Relaxed crystal structures

NdAlBi2 (I4/mcm), relaxed in r2SCAN+rVV10:
{"group": "I4/mcm", "cell": {"a": 7.917, "c": 7.226}, "sites": [["Nd", "4a", 0, 0, 0.25], ["Al", "4b", 0, 0.5, 0.25], ["Bi", "8h", 0.1917, 0.6917, 0]]}

NdAlBi2 (C2221), relaxed in r2SCAN+rVV10:
{"group": "C222_1", "cell": {"a": 4.403, "b": 22.761, "c": 4.575}, "sites": [["Nd", "4b", 0, 0.3635, 0.25], ["Al", "4a", 0.3539, 0, 0], ["Bi", "4b", 0, 0.0912, 0.25], ["Bi", "4b", 0, 0.7487, 0.25]]}

NdAlBi2 (P6/mmm), relaxed in r2SCAN+rVV10:
{"group": "P6/mmm", "cell": {"a": 13.576, "c": 4.312}, "sites": [["Nd", "6m", 0.2271, 0.4542, 0.5], ["Al", "6k", 0.1865, 0, 0.5], ["Bi", "2c", "1/3", "2/3", 0], ["Bi", "3g", 0.5, 0, 0.5], ["Bi", "6j", 0.3263, 0, 0], ["Bi", "1a", 0, 0, 0]]}

NdAlBi2 (P21/m), relaxed in r2SCAN+rVV10:
{"group": "P2_1/m", "cell": {"a": 4.666, "b": 4.555, "c": 112.489, "beta": 90.14}, "sites": [["Nd", "2e", 0.2516, 0.25, 0.0144], ["Bi", "2e", 0.7516, 0.75, 0.0144], ["Nd", "2e", 0.7546, 0.75, 0.0431], ["Bi", "2e", 0.2546, 0.25, 0.0431], ["Nd", "2e", 0.2577, 0.25, 0.0718], ["Bi", "2e", 0.7576, 0.75, 0.0718], ["Nd", "2e", 0.7603, 0.75, 0.1005], ["Bi", "2e", 0.2603, 0.25, 0.1005], ["Nd", "2e", 0.263, 0.25, 0.1292], ["Bi", "2e", 0.7629, 0.75, 0.1292], ["Nd", "2e", 0.765, 0.75, 0.1579], ["Bi", "2e", 0.2649, 0.25, 0.1579], ["Nd", "2e", 0.2669, 0.25, 0.1866], ["Bi", "2e", 0.7668, 0.75, 0.1867], ["Nd", "2e", 0.7667, 0.75, 0.2153], ["Bi", "2e", 0.2667, 0.25, 0.2154], ["Nd", "2e", 0.2643, 0.25, 0.2439], ["Bi", "2e", 0.7659, 0.75, 0.244], ["Nd", "2e", 0.742, 0.75, 0.2724], ["Bi", "2e", 0.243, 0.25, 0.273], ["Bi", "2e", 0.5171, 0.25, 0.3012], ["Bi", "2e", 0.9583, 0.75, 0.3008], ["Bi", "2e", 1.0145, 0.75, 0.329], ["Bi", "2e", 0.4505, 0.25, 0.3296], ["Bi", "2e", 0.5192, 0.25, 0.3588], ["Bi", "2e", 0.9565, 0.75, 0.3583], ["Bi", "2e", 1.0234, 0.75, 0.3864], ["Bi", "2e", 0.4587, 0.25, 0.3869], ["Bi", "2e", 0.5323, 0.25, 0.4166], ["Bi", "2e", 0.9733, 0.75, 0.4163], ["Al", "2e", 0.0774, 0.25, 0.4544], ["Al", "2e", 0.4242, 0.75, 0.4544], ["Al", "2e", 0.5755, 0.25, 0.4419], ["Al", "2e", 0.9272, 0.75, 0.4417], ["Al", "2e", 0.0802, 0.25, 0.4804], ["Al", "2e", 0.4209, 0.75, 0.4804], ["Al", "2e", 0.5786, 0.25, 0.4678], ["Al", "2e", 0.9223, 0.75, 0.4678], ["Al", "2e", 0.0785, 0.25, 0.5065], ["Al", "2e", 0.4214, 0.75, 0.5064]]}

NdAlBi2 (Cmcm), relaxed in r2SCAN+rVV10:
{"group": "Cmcm", "cell": {"a": 4.386, "b": 22.986, "c": 4.655}, "sites": [["Nd", "4c", 0, 0.3624, 0.25], ["Al", "4c", 0, 0.523, 0.25], ["Bi", "4c", 0, 0.0996, 0.25], ["Bi", "4c", 0, 0.7483, 0.25]]}

NdAlBi2 (P21/c), relaxed in r2SCAN+rVV10:
{"group": "P2_1/c", "cell": {"a": 11.618, "b": 4.554, "c": 8.856, "beta": 100.96}, "sites": [["Nd", "4e", 0.7273, 0.2499, 0.1816], ["Al", "4e", -0.0002, -0.0011, 0.1764], ["Bi", "4e", 0.1845, 0.2398, 0.0464], ["Bi", "4e", 0.5018, 0.7493, 0.1255]]}

NdAlBi2 (P-1), relaxed in r2SCAN+rVV10:
{"group": "P-1", "cell": {"a": 6.472, "b": 6.353, "c": 54.345, "alpha": 89.95, "beta": 93.41, "gamma": 90.07}, "sites": [["Bi", "2i", 0.2491, -0.0001, 0], ["Bi", "2i", 0.251, 0.5001, 0], ["Nd", "2i", 0.0241, 0.2693, 0.0482], ["Nd", "2i", 0.5241, 0.7692, 0.0482], ["Bi", "2i", 0.0312, 0.7635, 0.0625], ["Bi", "2i", 0.5312, 0.2635, 0.0625], ["Bi", "2i", 0.0537, 0.4859, 0.1079], ["Bi", "2i", 0.5537, 0.9859, 0.1079], ["Nd", "2i", 0.0608, 0.9802, 0.1222], ["Nd", "2i", 0.5608, 0.4802, 0.1221], ["Bi", "2i", 0.3337, 0.2493, 0.1704], ["Bi", "2i", 0.336, 0.7494, 0.1704], ["Bi", "2i", 0.8358, 0.2494, 0.1704], ["Bi", "2i", 0.8338, 0.7493, 0.1704], ["Nd", "2i", 0.1087, 0.5194, 0.2186], ["Nd", "2i", 0.6089, 0.0196, 0.2186], ["Bi", "2i", 0.116, 0.0132, 0.2328], ["Bi", "2i", 0.6158, 0.5132, 0.2328], ["Bi", "2i", 0.1387, 0.7361, 0.2784], ["Bi", "2i", 0.639, 0.2362, 0.2784], ["Nd", "2i", 0.1461, 0.2306, 0.2925], ["Nd", "2i", 0.6458, 0.7308, 0.2925], ["Bi", "2i", 0.4232, -0.0013, 0.341], ["Bi", "2i", 0.4181, 0.4975, 0.341], ["Bi", "2i", 0.9207, 0.0016, 0.341], ["Bi", "2i", 0.9185, 0.5004, 0.341], ["Nd", "2i", 0.1933, 0.749, 0.3876], ["Nd", "2i", 0.6946, 0.2492, 0.3897], ["Bi", "2i", 0.2008, 0.2486, 0.4019], ["Bi", "2i", 0.7003, 0.749, 0.4018], ["Al", "2i", 0.4275, 0.3496, 0.4465], ["Al", "2i", 0.8232, 0.5456, 0.4466], ["Al", "2i", 0.2245, 0.75, 0.4489], ["Al", "2i", 0.6238, 0.9548, 0.4466], ["Al", "2i", 0.0187, 0.1509, 0.4466], ["Al", "2i", 0.9344, 0.8535, 0.4819], ["Al", "2i", 0.3444, 0.0561, 0.482], ["Al", "2i", 0.7415, 0.25, 0.4832], ["Al", "2i", 0.1377, 0.4439, 0.482], ["Al", "2i", 0.5476, 0.6467, 0.4819]]}

NdAlBi2 (P3), relaxed in r2SCAN+rVV10:
{"group": "P3", "cell": {"a": 4.668, "c": 114.847}, "sites": [["Bi", "1a", 0, 0, 0], ["Nd", "1b", "1/3", "2/3", 0.016], ["Bi", "1c", "2/3", "1/3", 0.0315], ["Nd", "1a", 0, 0, 0.0476], ["Bi", "1b", "1/3", "2/3", 0.0634], ["Nd", "1c", "2/3", "1/3", 0.0794], ["Bi", "1a", 0, 0, 0.0952], ["Nd", "1b", "1/3", "2/3", 0.1112], ["Bi", "1c", "2/3", "1/3", 0.1271], ["Nd", "1a", 0, 0, 0.143], ["Bi", "1b", "1/3", "2/3", 0.1589], ["Nd", "1c", "2/3", "1/3", 0.1748], ["Bi", "1a", 0, 0, 0.1907], ["Nd", "1b", "1/3", "2/3", 0.2066], ["Bi", "1c", "2/3", "1/3", 0.2226], ["Nd", "1a", 0, 0, 0.2385], ["Bi", "1b", "1/3", "2/3", 0.2544], ["Nd", "1c", "2/3", "1/3", 0.2703], ["Bi", "1a", 0, 0, 0.2863], ["Nd", "1b", "1/3", "2/3", 0.3022], ["Bi", "1c", "2/3", "1/3", 0.3181], ["Nd", "1a", 0, 0, 0.334], ["Bi", "1b", "1/3", "2/3", 0.3499], ["Nd", "1c", "2/3", "1/3", 0.3659], ["Bi", "1a", 0, 0, 0.3818], ["Nd", "1b", "1/3", "2/3", 0.3978], ["Bi", "1c", "2/3", "1/3", 0.4136], ["Nd", "1a", 0, 0, 0.4296], ["Bi", "1b", "1/3", "2/3", 0.4455], ["Nd", "1c", "2/3", "1/3", 0.4614], ["Bi", "1a", 0, 0, 0.4773], ["Nd", "1b", "1/3", "2/3", 0.4931], ["Bi", "1c", "2/3", "1/3", 0.5092], ["Nd", "1a", 0, 0, 0.5246], ["Bi", "1b", "1/3", "2/3", 0.5411], ["Nd", "1c", "2/3", "1/3", 0.5561], ["Bi", "1a", 0, 0, 0.5734], ["Bi", "1b", "1/3", "2/3", 0.5873], ["Bi", "1c", "2/3", "1/3", 0.6048], ["Bi", "1a", 0, 0, 0.6185], ["Bi", "1b", "1/3", "2/3", 0.6368], ["Bi", "1c", "2/3", "1/3", 0.6503], ["Bi", "1a", 0, 0, 0.6693], ["Bi", "1b", "1/3", "2/3", 0.6828], ["Bi", "1c", "2/3", "1/3", 0.7022], ["Bi", "1a", 0, 0, 0.7157], ["Bi", "1b", "1/3", "2/3", 0.7353], ["Bi", "1c", "2/3", "1/3", 0.7488], ["Bi", "1a", 0, 0, 0.7685], ["Bi", "1b", "1/3", "2/3", 0.782], ["Bi", "1c", "2/3", "1/3", 0.8017], ["Bi", "1a", 0, 0, 0.8152], ["Bi", "1b", "1/3", "2/3", 0.8348], ["Bi", "1c", "2/3", "1/3", 0.8481], ["Al", "1a", 0, 0, 0.8746], ["Al", "1b", "1/3", "2/3", 0.8746], ["Al", "1c", "2/3", "1/3", 0.8735], ["Al", "3d", 0.3336, 0.0007, 0.8953], ["Al", "3d", 0.6666, 0.0003, 0.916], ["Al", "1a", 0, 0, 0.9369], ["Al", "1b", "1/3", "2/3", 0.9368], ["Al", "1c", "2/3", "1/3", 0.9369], ["Al", "3d", 0.3329, 0.0004, 0.9577], ["Al", "3d", 0.6606, -0.0004, 0.9786]]}

NdAlBi2 (Pm), relaxed in r2SCAN+rVV10:
{"group": "Pm", "cell": {"a": 4.664, "b": 4.558, "c": 112.411, "beta": 91.17}, "sites": [["Nd", "1a", 0.25, 0, 0], ["Bi", "1b", 0.7436, 0.5, -0.0018], ["Nd", "1b", 0.737, 0.5, 0.0278], ["Bi", "1a", 0.2363, 0, 0.0281], ["Nd", "1a", 0.2482, 0, 0.0568], ["Bi", "1b", 0.7482, 0.5, 0.0564], ["Nd", "1b", 0.7618, 0.5, 0.0853], ["Bi", "1a", 0.2618, 0, 0.0853], ["Nd", "1a", 0.2758, 0, 0.114], ["Bi", "1b", 0.7758, 0.5, 0.114], ["Nd", "1b", 0.7899, 0.5, 0.1427], ["Bi", "1a", 0.29, 0, 0.1428], ["Nd", "1a", 0.3041, 0, 0.1715], ["Bi", "1b", 0.8041, 0.5, 0.1715], ["Nd", "1b", 0.8182, 0.5, 0.2002], ["Bi", "1a", 0.3182, 0, 0.2002], ["Nd", "1a", 0.3323, 0, 0.229], ["Bi", "1b", 0.8323, 0.5, 0.229], ["Nd", "1b", 0.8463, 0.5, 0.2577], ["Bi", "1a", 0.3464, 0, 0.2577], ["Nd", "1a", 0.3604, 0, 0.2864], ["Bi", "1b", 0.8604, 0.5, 0.2864], ["Nd", "1b", 0.8746, 0.5, 0.3152], ["Bi", "1a", 0.3746, 0, 0.3152], ["Nd", "1a", 0.3886, 0, 0.3439], ["Bi", "1b", 0.8886, 0.5, 0.3439], ["Nd", "1b", 0.903, 0.5, 0.3726], ["Bi", "1a", 0.403, 0, 0.3727], ["Nd", "1a", 0.4171, 0, 0.4014], ["Bi", "1b", 0.9171, 0.5, 0.4014], ["Nd", "1b", 0.9316, 0.5, 0.4301], ["Bi", "1a", 0.4317, 0, 0.4301], ["Nd", "1a", 0.4463, 0, 0.4588], ["Bi", "1b", 0.9461, 0.5, 0.4589], ["Nd", "1b", 0.9627, 0.5, 0.4875], ["Bi", "1a", 0.4626, 0, 0.4876], ["Nd", "1a", 0.4816, 0, 0.5162], ["Bi", "1b", 0.9798, 0.5, 0.5163], ["Nd", "1b", 1.0225, 0.5, 0.5447], ["Bi", "1a", 0.5212, 0, 0.5452], ["Bi", "1a", 0.2713, 0, 0.5732], ["Bi", "1b", -0.1675, 0.5, 0.5733], ["Bi", "1a", 0.3503, 0, 0.6018], ["Bi", "1b", -0.2136, 0.5, 0.6018], ["Bi", "1a", 0.2897, 0, 0.6307], ["Bi", "1b", -0.144, 0.5, 0.6307], ["Bi", "1a", 0.3637, 0, 0.6593], ["Bi", "1b", -0.2018, 0.5, 0.6593], ["Bi", "1a", 0.3069, 0, 0.688], ["Bi", "1b", -0.1273, 0.5, 0.6881], ["Bi", "1a", 0.3822, 0, 0.7167], ["Bi", "1b", -0.1821, 0.5, 0.7168], ["Bi", "1a", 0.3259, 0, 0.7454], ["Bi", "1b", -0.1079, 0.5, 0.7454], ["Bi", "1a", 0.4003, 0, 0.7743], ["Bi", "1b", -0.1613, 0.5, 0.7744], ["Bi", "1a", 0.3461, 0, 0.8027], ["Bi", "1b", -0.0894, 0.5, 0.8026], ["Bi", "1a", 0.4121, 0, 0.8324], ["Bi", "1b", -0.1459, 0.5, 0.8324], ["Al", "1a", 0.4792, 0, 0.8577], ["Al", "1b", 0.3349, 0.5, 0.8704], ["Al", "1a", -0.012, 0, 0.8703], ["Al", "1b", 0.8303, 0.5, 0.8577], ["Al", "1a", 0.4976, 0, 0.8838], ["Al", "1b", 0.3463, 0.5, 0.8964], ["Al", "1a", 0.0062, 0, 0.8964], ["Al", "1b", 0.8424, 0.5, 0.8837], ["Al", "1a", 0.5111, 0, 0.9095], ["Al", "1b", 0.3617, 0.5, 0.9225], ["Al", "1a", 0.0182, 0, 0.9224], ["Al", "1b", 0.855, 0.5, 0.9095], ["Al", "1a", 0.528, 0, 0.9356], ["Al", "1b", 0.3749, 0.5, 0.9483], ["Al", "1a", 0.0375, 0, 0.9483], ["Al", "1b", 0.8692, 0.5, 0.9356], ["Al", "1a", 0.5426, 0, 0.9614], ["Al", "1b", 0.3845, 0.5, 0.9755], ["Al", "1a", 0.048, 0, 0.9734], ["Al", "1b", 0.8758, 0.5, 0.9616]]}

NdAlBi2 (P-1), relaxed in r2SCAN+rVV10:
{"group": "P-1", "cell": {"a": 4.593, "b": 4.531, "c": 107.134, "alpha": 90.65, "beta": 89.32, "gamma": 90.88}, "sites": [["Bi", "2i", 0.8595, 0.864, 0.0115], ["Nd", "2i", 0.3523, 0.3609, 0.0185], ["Bi", "2i", 0.8639, 0.3863, 0.0427], ["Bi", "2i", 0.3654, 0.8839, 0.0428], ["Nd", "2i", 0.8771, 0.9093, 0.067], ["Bi", "2i", 0.3698, 0.4062, 0.074], ["Bi", "2i", 0.0887, 0.1343, 0.097], ["Nd", "2i", 0.5815, 0.6312, 0.104], ["Bi", "2i", 0.0931, 0.6566, 0.1282], ["Bi", "2i", 0.5946, 0.1543, 0.1283], ["Nd", "2i", 0.1062, 0.1796, 0.1525], ["Bi", "2i", 0.599, 0.6765, 0.1594], ["Bi", "2i", 0.3182, 0.4043, 0.1825], ["Nd", "2i", 0.811, 0.9012, 0.1895], ["Bi", "2i", 0.3225, 0.9268, 0.2137], ["Bi", "2i", 0.8238, 0.4244, 0.2138], ["Nd", "2i", 0.3354, 0.4499, 0.238], ["Bi", "2i", 0.8282, 0.9469, 0.2449], ["Bi", "2i", 0.5476, 0.6749, 0.268], ["Nd", "2i", 0.0402, 0.1717, 0.275], ["Bi", "2i", 0.552, 0.1981, 0.2992], ["Bi", "2i", 0.0538, 0.6953, 0.2993], ["Nd", "2i", 0.5668, 0.7231, 0.3235], ["Bi", "2i", 0.0586, 0.219, 0.3305], ["Bi", "2i", 0.7775, 0.9479, 0.3536], ["Nd", "2i", 0.2703, 0.4449, 0.3606], ["Bi", "2i", 0.782, 0.4699, 0.3849], ["Bi", "2i", 0.2832, 0.9684, 0.385], ["Nd", "2i", 0.7759, 0.9759, 0.4085], ["Bi", "2i", 0.2732, 0.4777, 0.417], ["Al", "2i", 0.591, 0.2265, 0.4377], ["Al", "2i", 0.9421, 0.7391, 0.4377], ["Al", "2i", 0.0884, 0.2384, 0.4517], ["Al", "2i", 0.4372, 0.7352, 0.4517], ["Al", "2i", 0.5859, 0.2399, 0.4657], ["Al", "2i", 0.9323, 0.7416, 0.4657], ["Al", "2i", 0.0826, 0.2452, 0.4793], ["Al", "2i", 0.4283, 0.7438, 0.4793], ["Al", "2i", 0.5774, 0.2486, 0.4931], ["Al", "2i", 0.9262, 0.7477, 0.4931]]}

NdAlBi2 (P-1), relaxed in r2SCAN+rVV10:
{"group": "P-1", "cell": {"a": 4.594, "b": 4.492, "c": 43.515, "alpha": 88.55, "beta": 91.45, "gamma": 90.58}, "sites": [["Bi", "2i", 0.8706, 0.853, 0.0284], ["Nd", "2i", 0.3691, 0.3435, 0.0459], ["Bi", "2i", 0.9023, 0.3487, 0.1056], ["Bi", "2i", 0.404, 0.8456, 0.1059], ["Nd", "2i", 0.938, 0.8518, 0.1656], ["Bi", "2i", 0.4361, 0.3417, 0.1831], ["Bi", "2i", 0.1761, 0.0488, 0.2398], ["Nd", "2i", 0.6748, 0.5395, 0.2575], ["Bi", "2i", 0.2075, 0.5437, 0.3173], ["Bi", "2i", 0.7084, 0.0418, 0.3177], ["Nd", "2i", 0.2217, 0.0296, 0.3759], ["Bi", "2i", 0.7268, 0.5237, 0.3971], ["Al", "2i", 0.0628, 0.2532, 0.4482], ["Al", "2i", 0.4136, 0.7693, 0.4482], ["Al", "2i", 0.5717, 0.2515, 0.4824], ["Al", "2i", 0.9202, 0.7562, 0.4824]]}

NdAlBi2 (I4122), relaxed in r2SCAN+rVV10:
{"group": "I4_122", "cell": {"a": 4.478, "c": 45.708}, "sites": [["Nd", "8c", 0, 0, 0.3071], ["Al", "8f", 0.3444, 0.25, 0.125], ["Bi", "8c", 0, 0, 0.1706], ["Bi", "4a", 0, 0, 0], ["Bi", "4b", 0, 0, 0.5]]}

NdAlBi2 (I4122), relaxed in r2SCAN:
{"group": "I4_122", "cell": {"a": 4.498, "c": 46.004}, "sites": [["Nd", "8c", 0, 0, 0.3072], ["Al", "8f", 0.3459, 0.25, 0.125], ["Bi", "8c", 0, 0, 0.1703], ["Bi", "4a", 0, 0, 0], ["Bi", "4b", 0, 0, 0.5]]}

NdAlBi2 (P-1), relaxed in r2SCAN+rVV10:
{"group": "P-1", "cell": {"a": 4.571, "b": 4.614, "c": 62.457, "alpha": 88.28, "beta": 89.44, "gamma": 89.88}, "sites": [["Nd", "2i", 0.0035, 0.2246, 0.4711], ["Nd", "2i", 0.0474, 0.685, 0.2481], ["Nd", "2i", 0.1411, 0.2441, 0.1085], ["Nd", "2i", 0.3829, 0.2917, 0.8097], ["Nd", "2i", 0.479, 0.8286, 0.6693], ["Nd", "2i", 0.4862, 0.2772, 0.6115], ["Al", "2i", 0.2734, 0.0573, 0.0591], ["Al", "2i", 0.2659, 0.5703, 0.0355], ["Al", "2i", 0.256, 0.0781, 0.0116], ["Al", "2i", 0.2444, 0.5854, 0.9887], ["Al", "2i", 0.2371, 0.0908, 0.9644], ["Al", "2i", 0.2222, 0.6064, 0.9402], ["Bi", "2i", 0.0089, 0.7262, 0.4299], ["Bi", "2i", 0.0155, 0.2339, 0.379], ["Bi", "2i", 0.021, 0.6607, 0.34], ["Bi", "2i", 0.0305, 0.1722, 0.2893], ["Bi", "2i", 0.1216, 0.2049, 0.2002], ["Bi", "2i", 0.1322, 0.7271, 0.1492], ["Bi", "2i", 0.3601, 0.2474, 0.9052], ["Bi", "2i", 0.3663, 0.7735, 0.8508], ["Bi", "2i", 0.4573, 0.8098, 0.7612], ["Bi", "2i", 0.4677, 0.3253, 0.7107], ["Bi", "2i", 0.4911, 0.779, 0.5703], ["Bi", "2i", 0.498, 0.2867, 0.5195]]}
